Relaxed point defects in Zr4N3 (C2/m)

Each is one defect in a periodic cell, named by the atoms that it adds and removes. Nearby atoms may have rearranged, and its site needn't be the most stable one. Unless it was free, the lattice is the bulk crystal's, which may come from another functional.

One interstitial Be atom (BeN30Zr40), relaxed in r2SCAN with the lattice free:
71
Lattice="-4.3684 -8.1578 -5.5375 10.8293 0 0.0026 -21.6587 -16.3155 -0.0053" pbc="T T T"
N -15.204 -17.968 -5.514
N -4.375 -14.699 -5.511
Zr -16.685 -22.852 -4.913
Zr -22.111 -21.23 -4.898
Zr -16.69 -19.592 -4.914
Zr -11.263 -17.969 -4.866
Zr -5.864 -16.334 -4.896
Zr -11.263 -14.698 -4.866
Zr -5.86 -13.075 -4.912
Zr -0.453 -11.438 -4.893
Zr -5.855 -9.815 -4.91
Zr -0.469 -8.176 -4.91
N -18.129 -21.209 -4.193
N -12.743 -19.599 -4.197
N -18.142 -17.964 -4.198
N -12.725 -16.334 -4.163
N -7.313 -14.703 -4.196
N -1.914 -13.068 -4.194
N -7.299 -11.458 -4.19
N -1.948 -9.812 -4.207
N 3.521 -8.176 -4.186
N -1.948 -6.54 -4.207
Zr -14.158 -21.225 -3.511
Zr -19.563 -19.602 -3.518
Zr -14.132 -17.967 -3.504
Zr -8.738 -16.334 -3.533
Zr -14.132 -14.701 -3.504
Zr -8.734 -13.065 -3.516
Zr -3.329 -11.442 -3.509
Zr -8.728 -9.802 -3.523
Zr -3.34 -8.176 -3.518
Zr 2.102 -6.55 -3.521
Be 0.52 -8.176 -2.782
Zr -17.315 -17.967 -2.068
Zr -6.486 -14.701 -2.065
Zr -11.885 -13.065 -2.054
Zr -6.46 -11.442 -2.058
Zr 4.37 -4.91 -2.056
Zr -1.055 -3.287 -2.051
Zr -11.88 -16.334 -2.037
Zr -1.061 -9.802 -2.044
Zr -6.449 -8.176 -2.049
Zr -1.061 -6.55 -2.044
N -13.305 -17.964 -1.374
N -18.723 -16.334 -1.409
N -13.305 -14.703 -1.374
N -7.875 -13.068 -1.373
N -13.319 -11.458 -1.38
N -7.84 -9.812 -1.36
N -2.481 -8.176 -1.379
N 2.989 -6.54 -1.357
N -2.489 -4.893 -1.377
N 2.954 -3.284 -1.37
Zr -14.754 -16.334 -0.674
Zr -9.355 -14.698 -0.703
Zr -14.758 -13.075 -0.658
Zr -9.336 -11.438 -0.674
Zr -3.934 -9.815 -0.657
Zr -9.32 -8.176 -0.657
Zr -3.934 -6.537 -0.657
Zr 1.493 -4.914 -0.672
Zr 6.901 -3.276 -0.653
Zr 1.475 -1.654 -0.701
N -16.244 -14.699 -0.059
N 5.415 -1.653 -0.053
N -10.83 -13.063 -0.014
N -5.42 -11.446 -0.019
N -5.417 -8.176 -0.022
N -5.42 -4.906 -0.019
N 0 -3.288 -0.011
N -0.003 -0.018 -0.008
